Relaxed crystal structures

Nb2Ru (P-3m1), relaxed in r2SCAN:
{"group": "P-3m1", "cell": {"a": 4.529, "c": 5.524}, "sites": [["Nb", "1a", 0, 0, 0], ["Nb", "1b", 0, 0, 0.5], ["Nb", "2d", "1/3", "2/3", 0.1674], ["Ru", "2d", "1/3", "2/3", 0.6627]]}

Ac2Ru (Pnma), relaxed in r2SCAN:
{"group": "Pnma", "cell": {"a": 14.328, "b": 4.335, "c": 7.011}, "sites": [["Ac", "4c", 0.0375, 0.25, 0.2283], ["Ac", "4c", 0.2177, 0.25, 0.8001], ["Ru", "4c", 0.3588, 0.25, 0.5258]]}

Th2Ru (C2/m), relaxed in r2SCAN:
{"group": "C2/m", "cell": {"a": 11.94, "b": 3.823, "c": 8.646, "beta": 126.73}, "sites": [["Th", "4i", 0.071, 0, 0.3557], ["Th", "4i", 0.323, 0, 0.9087], ["Ru", "4i", 0.3452, 0, 0.3553]]}
